Relaxed surfaces of Zn2HgMgSe4 (I-4)

Miller indices refer to the conventional cell with roughly a = 5.8 Å, c = 11.6 Å. A slab's termination, or an adsorbate's site, needn't be the most stable one. Unless it was free, the lattice is the bulk crystal's, which may come from another functional.

A (001) slab (3 Hg, 3 Mg, 12 Se and 6 Zn atoms), relaxed in r2SCAN+rVV10 with the first 14 atoms held:
24
Lattice="5.8648 0 0 0 5.8648 0 0 0 31.6198" pbc="T T F"
Se 4.353 1.608 11.444
Se 1.512 4.257 11.444
Hg 0 0 12.927
Zn 2.932 2.932 12.927
Se 1.608 1.512 14.409
Se 4.257 4.353 14.409
Zn 2.932 0 15.81
Mg 0 2.932 15.81
Se 4.444 1.324 17.21
Se 1.421 4.54 17.21
Zn 0 0 18.693
Hg 2.932 2.932 18.693
Se 1.324 1.421 20.176
Se 4.54 4.444 20.176
Zn 0 0 8.44
Se 1.535 1.63 8.555
Se 4.33 4.235 8.555
Mg 2.932 0 10.03
Zn 0 2.932 10.021
Mg 2.932 0 21.6
Zn 0 2.932 21.605
Se 4.199 1.773 23.061
Se 1.666 4.092 23.061
Hg 0 0 23.3

A (110) slab (6 Hg, 6 Mg, 24 Se and 12 Zn atoms), relaxed in r2SCAN+rVV10:
48
Lattice="8.2941 0 0 0 11.5332 0 0 0 26.7611" pbc="T T F"
Se 4.301 4.742 6.829
Se 0.244 10.394 6.897
Zn 1.133 8.686 8.004
Mg 4.161 2.719 8.085
Zn 4.247 5.852 8.849
Se 6.049 7.54 9.015
Zn 8.196 11.44 8.964
Se 2.022 1.552 9.106
Se 6.172 1.403 9.163
Se 2.006 7.04 9.34
Hg 7.761 5.889 9.756
Hg 3.982 0.07 9.908
Se 4.143 4.368 11.039
Se 8.214 10.137 11.114
Zn 2.232 2.843 11.161
Zn 6.302 8.579 11.176
Mg 6.149 2.764 11.339
Se 0.084 4.08 11.423
Mg 1.924 8.549 11.394
Se 4.18 9.773 11.626
Se 2.232 1.418 13.202
Se 6.413 7.182 13.228
Zn 0.022 5.654 13.316
Hg 4.165 5.713 13.343
Zn 4.125 11.421 13.445
Hg 8.276 11.48 13.418
Se 6.028 1.416 13.533
Se 1.915 7.185 13.559
Se 8.261 4.006 15.135
Se 4.063 9.847 15.338
Mg 2.223 2.783 15.367
Mg 6.292 8.531 15.423
Zn 6.139 2.813 15.585
Se 4.227 4.371 15.647
Zn 1.915 8.61 15.601
Se 0.004 10.134 15.722
Hg 0.165 5.836 16.853
Hg 4.681 0.122 17.006
Se 2.141 1.273 17.421
Se 6.269 7.17 17.598
Se 6.393 1.774 17.747
Se 2.125 7.318 17.655
Zn 4.245 5.673 17.797
Zn 8.194 0.085 17.912
Mg 8.28 8.485 18.676
Zn 3.014 2.92 18.757
Se 3.903 4.627 19.864
Se 8.14 10.508 19.932

A (001) slab (3 Hg, 3 Mg, 12 Se and 6 Zn atoms), relaxed in r2SCAN+rVV10 with the first 12 atoms held:
24
Lattice="5.8648 0 0 0 5.8648 0 0 0 30.1371" pbc="T T F"
Hg 0 0 11.444
Zn 2.932 2.932 11.444
Se 1.608 1.512 12.927
Se 4.257 4.353 12.927
Zn 2.932 0 14.327
Mg 0 2.932 14.327
Se 4.444 1.324 15.728
Se 1.421 4.54 15.728
Zn 0 0 17.21
Hg 2.932 2.932 17.21
Se 1.324 1.421 18.693
Se 4.54 4.444 18.693
Se 0.8 0.916 7.189
Se 5.065 4.949 7.189
Mg 2.932 0 8.503
Zn 0 2.932 8.571
Se 4.303 1.637 9.958
Se 1.562 4.227 9.958
Mg 2.932 0 20.107
Zn 0 2.932 20.114
Se 4.563 1.399 21.583
Se 1.302 4.466 21.583
Zn 2.932 2.932 21.732
Hg 0 0 24.745

A (102) slab (5 Hg, 5 Mg, 20 Se and 10 Zn atoms), relaxed in r2SCAN+rVV10 with the first 8 atoms held:
40
Lattice="5.8648 0 0 0 16.4499 0 0 0 22.7427" pbc="T T F"
Se 1.421 0.095 11.272
Zn 2.932 2.022 11.342
Se 1.608 4.081 11.281
Zn 2.932 6.134 11.342
Mg 2.932 10.246 11.342
Se 1.324 12.241 11.345
Hg 2.932 14.359 11.342
Se 1.512 8.118 11.471
Se 1.573 8.262 6.935
Se 1.325 4.325 7.03
Se 1.238 16.414 7.084
Se 1.331 12.243 7.177
Hg 2.5 2.136 7.716
Zn 2.543 6.237 7.733
Zn 2.555 10.287 7.713
Mg 2.546 14.368 7.722
Hg 0.144 8.248 9.14
Zn 0.057 0.001 9.195
Mg 0.014 4.13 9.223
Se 4.38 10.376 9.247
Zn 0.031 12.32 9.22
Se 4.566 14.391 9.23
Se 4.313 6.161 9.325
Se 4.483 1.984 9.422
Se 4.402 6.194 13.317
Se 4.564 10.215 13.328
Se 4.307 1.959 13.364
Hg 0.139 4.047 13.55
Zn 0.032 8.148 13.469
Zn 0.045 12.261 13.48
Se 4.468 14.256 13.504
Mg 0.018 16.392 13.457
Zn 2.534 14.345 14.901
Zn 2.546 1.925 14.97
Mg 2.552 6.049 15.019
Hg 2.516 10.19 14.958
Se 1.313 12.409 15.544
Se 1.184 8.07 15.605
Se 1.457 16.357 15.56
Se 1.502 3.897 15.79
